Relaxed structures from a DFT study of interstitial C at the (011) twin boundary in C54 TiSi2

They can include metastable forms and reference structures, such as a clean host or a free molecule. Learned potentials proposed many of the starting structures, and made any amorphous part.

A slab (128 Si and 64 Ti atoms), relaxed in r2SCAN with the first 40 atoms held:
192
Lattice="9.5577 5.9227 0 -9.5577 5.9227 0 0 0 36.36" pbc="T T F"
Si 0.636 0.672 14.702
Si -5.349 3.63 14.705
Si -0.57 3.63 14.705
Si 4.209 3.63 14.705
Si -4.143 6.595 14.702
Si 0.636 6.595 14.702
Si 5.415 6.595 14.702
Si -0.57 9.553 14.705
Si -2.964 2.669 15.547
Si 1.815 2.669 15.547
Si -6.527 5.633 15.548
Si -1.748 5.633 15.548
Si 3.031 5.633 15.548
Si 7.81 5.633 15.548
Si -2.964 8.592 15.547
Si 1.815 8.592 15.547
Ti -0.604 1.732 16.701
Ti -4.108 4.691 16.7
Ti 0.671 4.692 16.7
Ti 5.45 4.691 16.7
Ti -5.383 7.656 16.701
Ti -0.604 7.655 16.701
Ti 4.175 7.655 16.701
Ti 0.671 10.614 16.7
Si -2.963 2.673 17.856
Si 1.816 2.673 17.856
Si -6.526 5.635 17.856
Si -1.747 5.635 17.856
Si 3.032 5.635 17.856
Si 7.811 5.635 17.856
Si -2.963 8.596 17.856
Si 1.816 8.596 17.856
Si 0.637 0.671 18.694
Si -5.348 3.632 18.695
Si -0.569 3.632 18.695
Si 4.21 3.632 18.695
Si -4.142 6.594 18.694
Si 0.637 6.594 18.694
Si 5.416 6.594 18.694
Si -0.569 9.555 18.695
Si -5.002 3.159 6.517
Si 4.552 3.162 6.516
Si 0.415 2.344 6.815
Si 0.413 8.27 6.815
Si -0.556 4.916 6.909
Si -5.441 5.416 6.883
Si 4.117 5.419 6.882
Si -0.558 10.841 6.912
Ti 1.873 4.266 7.728
Ti 1.871 10.188 7.728
Ti -1.737 1.322 7.77
Ti -3.001 4.368 7.8
Ti 6.556 4.368 7.8
Ti -1.735 7.241 7.771
Ti -6.612 7.401 7.75
Ti 2.946 7.401 7.751
Si 0.644 0.442 8.583
Si 0.644 6.364 8.584
Si -5.348 3.405 8.84
Si -0.596 3.37 8.776
Si 4.211 3.405 8.84
Si -4.148 6.371 8.75
Si 5.408 6.371 8.751
Si -0.597 9.292 8.775
Si -2.969 2.432 9.699
Si -6.523 5.392 9.711
Si 3.035 5.392 9.711
Si -2.969 8.355 9.699
Si 1.811 2.427 9.764
Si -1.75 5.381 9.753
Si 7.808 5.381 9.752
Si 1.811 8.35 9.765
Ti -0.557 1.473 10.695
Ti -4.136 4.47 10.73
Ti 0.633 4.466 10.725
Ti 5.422 4.47 10.729
Ti -5.349 7.411 10.726
Ti -0.557 7.395 10.695
Ti 4.209 7.411 10.726
Ti 0.634 10.389 10.724
Si -1.757 3.505 11.685
Si 3.017 3.534 11.684
Si -7.733 6.497 11.674
Si -2.947 6.506 11.674
Si 1.825 6.497 11.674
Si 6.61 6.506 11.674
Si -1.757 9.428 11.684
Si 3.017 9.457 11.684
Si 0.62 2.517 12.714
Si -5.335 5.483 12.725
Si -0.559 5.474 12.722
Si 4.223 5.482 12.725
Si -4.154 8.442 12.723
Si 0.62 8.44 12.713
Si 5.404 8.442 12.723
Si -0.559 11.397 12.722
Ti -1.746 1.589 13.674
Ti -2.964 4.553 13.669
Ti 1.811 4.555 13.671
Ti 6.593 4.553 13.669
Ti -6.525 7.518 13.668
Ti -1.746 7.512 13.674
Ti 3.033 7.518 13.668
Ti 1.811 10.477 13.671
Ti -1.745 1.595 19.729
Ti -2.966 4.557 19.727
Ti 1.812 4.557 19.727
Ti 6.591 4.557 19.727
Ti -6.523 7.518 19.73
Ti -1.745 7.518 19.729
Ti 3.035 7.518 19.73
Ti 1.812 10.479 19.727
Si 0.623 2.53 20.684
Si -5.334 5.488 20.682
Si -0.556 5.488 20.682
Si 4.223 5.488 20.682
Si -4.155 8.453 20.683
Si 0.623 8.453 20.684
Si 5.403 8.453 20.683
Si -0.556 11.411 20.682
Si -1.756 3.541 21.724
Si 3.022 3.541 21.725
Si -7.737 6.497 21.721
Si -2.958 6.497 21.721
Si 1.82 6.497 21.721
Si 6.599 6.497 21.721
Si -1.756 9.464 21.724
Si 3.022 9.464 21.725
Ti -0.563 1.498 22.679
Ti -4.153 4.461 22.681
Ti 0.626 4.46 22.681
Ti 5.405 4.461 22.681
Ti -5.341 7.421 22.678
Ti -0.563 7.421 22.679
Ti 4.216 7.421 22.678
Ti 0.626 10.383 22.681
Si -2.954 2.423 23.634
Si 1.825 2.423 23.635
Si -6.539 5.382 23.639
Si -1.76 5.382 23.639
Si 3.019 5.382 23.639
Si 7.798 5.382 23.639
Si -2.954 8.345 23.634
Si 1.825 8.345 23.635
Si 0.633 0.457 24.667
Si -5.336 3.437 24.684
Si -0.557 3.438 24.684
Si 4.221 3.437 24.684
Si -4.146 6.38 24.667
Si 0.633 6.38 24.667
Si 5.412 6.38 24.667
Si -0.557 9.36 24.684
Ti -1.743 1.41 25.63
Ti -6.522 7.333 25.631
Ti -1.743 7.333 25.63
Ti 3.035 7.333 25.631
Ti -2.956 4.34 25.654
Ti 1.823 4.34 25.655
Ti 6.602 4.34 25.654
Ti 1.823 10.263 25.655
Si 0.664 2.295 26.633
Si -5.356 5.305 26.633
Si -0.577 5.305 26.633
Si 4.202 5.305 26.633
Si -4.115 8.217 26.633
Si 0.664 8.218 26.633
Si 5.443 8.217 26.633
Si -0.577 11.228 26.633
Si -7.724 6.259 27.54
Si -2.945 6.26 27.54
Si 1.834 6.259 27.54
Si 6.613 6.259 27.54
Si -1.722 3.275 27.624
Si 3.057 3.276 27.624
Si -1.722 9.198 27.624
Si 3.057 9.198 27.624
Ti -0.565 1.226 28.611
Ti -4.159 4.275 28.557
Ti 0.62 4.274 28.557
Ti 5.399 4.275 28.557
Ti -5.343 7.148 28.611
Ti -0.565 7.148 28.611
Ti 4.214 7.148 28.611
Ti 0.62 10.197 28.557
Si -3.042 2.278 29.452
Si 1.736 2.278 29.452
Si -3.042 8.201 29.452
Si 1.736 8.201 29.452
Si -7.384 5.939 29.86
Si -2.606 5.94 29.86
Si 2.173 5.939 29.86
Si 6.952 5.94 29.86
